Relaxed structures from a DFT study of Cl on O's site in a stack of amorphous SiO2 between Ru(0001) electrodes with 1.1 more O per nm²

They can include metastable forms and reference structures, such as a clean host or a free molecule. Learned potentials proposed many of the starting structures, and made any amorphous part.

A periodic cell (ClO73Ru75Si36), relaxed in HSE06:
185
Lattice="9.7515 0 0 0.3751 9.7442 0 0.5397 -0.2174 29.5115" pbc="T T T"
Ru 2.251 1.191 0.034
Ru 4.906 1.896 0.025
Ru 0.373 3.196 0.044
Ru 8.308 5.049 0.04
Ru 9.438 0.489 0.091
Ru 7.521 2.536 0.086
Ru 3.057 3.845 0.067
Ru 5.693 4.449 0.081
Ru 1.24 5.747 0.08
Ru 3.728 6.346 0.052
Ru 6.461 7.034 0.082
Ru 9.036 7.729 0.088
Ru 1.934 8.384 0.119
Ru 4.565 8.941 0.066
Ru 7.184 9.618 0.098
Ru 1.172 0.138 2.105
Ru 3.786 0.776 2.072
Ru 6.414 1.428 2.066
Ru 9.055 2.07 2.102
Ru 1.916 2.72 2.051
Ru 4.551 3.369 2.071
Ru 7.166 4.024 2.086
Ru 9.798 4.664 2.098
Ru 2.671 5.316 2.121
Ru 5.303 5.974 2.079
Ru 7.916 6.614 2.086
Ru 0.762 7.247 2.125
Ru 3.441 7.906 2.124
Ru 6.059 8.562 2.109
Ru 8.679 9.218 2.105
Ru 9.42 0.574 4.21
Ru 2.317 1.226 4.209
Ru 4.934 1.863 4.198
Ru 7.549 2.509 4.223
Ru 0.434 3.162 4.221
Ru 3.052 3.8 4.206
Ru 5.682 4.46 4.214
Ru 8.314 5.107 4.217
Ru 1.173 5.749 4.224
Ru 3.818 6.404 4.213
Ru 6.432 7.046 4.227
Ru 9.06 7.705 4.226
Ru 1.924 8.346 4.207
Ru 4.56 9.022 4.205
Ru 7.181 9.661 4.219
Ru 1.173 0.127 6.312
Ru 3.807 0.773 6.319
Ru 9.057 2.076 6.333
Ru 1.923 2.726 6.329
Ru 4.551 3.373 6.342
Ru 7.171 4.03 6.335
Ru 9.789 4.671 6.34
Ru 2.68 5.323 6.345
Ru 5.293 5.971 6.322
Ru 7.933 6.603 6.324
Ru 0.808 7.28 6.325
Ru 3.424 7.928 6.325
Ru 6.034 8.573 6.312
Ru 8.689 9.227 6.319
Ru 6.42 1.429 6.354
Ru 9.437 0.602 8.344
Ru 3.02 3.791 8.345
Ru 8.986 7.725 8.347
Ru 7.204 9.669 8.344
Ru 2.296 1.228 8.355
Ru 4.934 1.918 8.352
Ru 7.512 2.483 8.355
Ru 0.475 3.13 8.356
Ru 5.666 4.396 8.358
Ru 8.273 5.082 8.395
Ru 1.251 5.758 8.358
Ru 3.747 6.44 8.353
Ru 6.487 7.119 8.364
Ru 1.979 8.357 8.353
Ru 4.493 8.975 8.351
O 7.718 7.769 10.079
O 8.168 5.142 10.423
Si 8.074 6.567 11.113
O 9.507 6.942 11.877
O 6.911 6.568 12.308
O 5.67 8.815 12.838
O 2.839 0.527 12.936
O 4.25 6.503 12.957
Si 5.714 7.201 13.127
O 1.752 5.672 13.188
Si 0.676 6.914 13.162
O 1.566 8.236 13.448
Si 4.334 0.156 13.545
O 3.929 4.034 13.774
Si 3.256 5.518 13.766
O 5.099 1.549 13.935
Si 2.49 9.346 14.108
O 9.393 6.879 14.444
O 8.203 4.365 14.576
O 0.693 2.7 14.651
Si 4.44 2.82 14.713
O 5.975 6.905 14.73
O 3.981 8.996 14.74
O 1.333 0.351 15.321
Si 8.799 5.725 15.344
Si 9.293 3.494 15.42
O 3.079 5.906 15.369
O 3.191 2.216 15.503
Si 1.651 1.891 15.694
O 5.421 3.39 15.905
O 9.964 4.864 16.083
Si 6.247 6.762 16.271
O 7.72 6.189 16.459
O 8.728 2.58 16.645
Si 3.348 6.285 16.875
O 5.051 5.693 17.038
O 3.287 7.863 17.141
O 6.08 8.088 17.095
O 1.379 2.41 17.213
Si 5.391 3.95 17.407
Cl 6.815 0.964 17.52
Si 9.706 2.672 17.97
O 2.538 5.605 18.085
O 6.757 3.931 18.209
O 4.265 3.325 18.35
Si 6.165 9.186 18.263
O 4.282 -0.124 18.599
Si 3.42 8.591 18.603
O 9.303 4.087 18.674
O 2.138 9.467 18.945
O 9.722 1.583 19.164
Si 7.847 4.488 19.286
O 7.425 6.04 19.372
O 3.717 7.333 19.607
O 6.823 8.599 19.576
Si 2.755 6.01 19.686
Si 1.313 0.981 19.876
O 2.447 2.158 19.912
Si 3.714 3.163 19.896
O 3.335 4.676 20.345
Si 7.505 7.353 20.315
O 1.512 6.477 20.541
O 9.059 7.686 20.451
O 7.817 3.856 20.766
O 4.861 2.722 20.942
O 0.977 0.375 21.308
Si 10.034 6.914 21.481
O 6.817 7.09 21.737
O 9.393 5.553 22.052
Si 8.507 4.201 22.203
O 3.714 1.025 22.43
Si 4.744 2.268 22.512
O 10.288 7.983 22.645
O 9.43 2.977 22.71
Si 1.36 9.379 22.754
O 6.086 1.639 23.142
Si 6.703 7.84 23.183
O 2.758 8.764 23.224
O 7.757 9.094 23.155
O 7.334 4.433 23.262
O 5.236 8.475 23.271
O 4.203 3.492 23.42
Si 4.097 9.566 23.525
O 0.624 0.789 23.817
Si 6.976 0.642 24.075
Si 9.561 2.155 24.124
O 6.925 6.75 24.345
O 8.132 1.603 24.614
Si 7.08 5.168 24.69
O 3.786 0.566 24.938
Si 4.219 4.103 24.942
O 3.327 5.418 25.114
O 6.273 -0.104 25.3
O 10.166 3.122 25.256
O 5.745 4.503 25.3
O 8.294 4.923 25.691
O 3.601 2.975 25.944
O 0.99 5.579 26.17
Si 3.798 1.428 26.309
Si 9.698 4.342 26.281
O 2.763 7.674 26.33
Si 2.526 6.055 26.403
Si 5.965 -0.148 26.9
O 5.248 1.343 27.09
O 2.71 0.604 27.203
O 5.06 8.601 27.272
Si 3.338 8.663 27.531
O 7.706 9.281 27.606
O 9.524 3.779 27.775
O 3.056 5.463 27.82
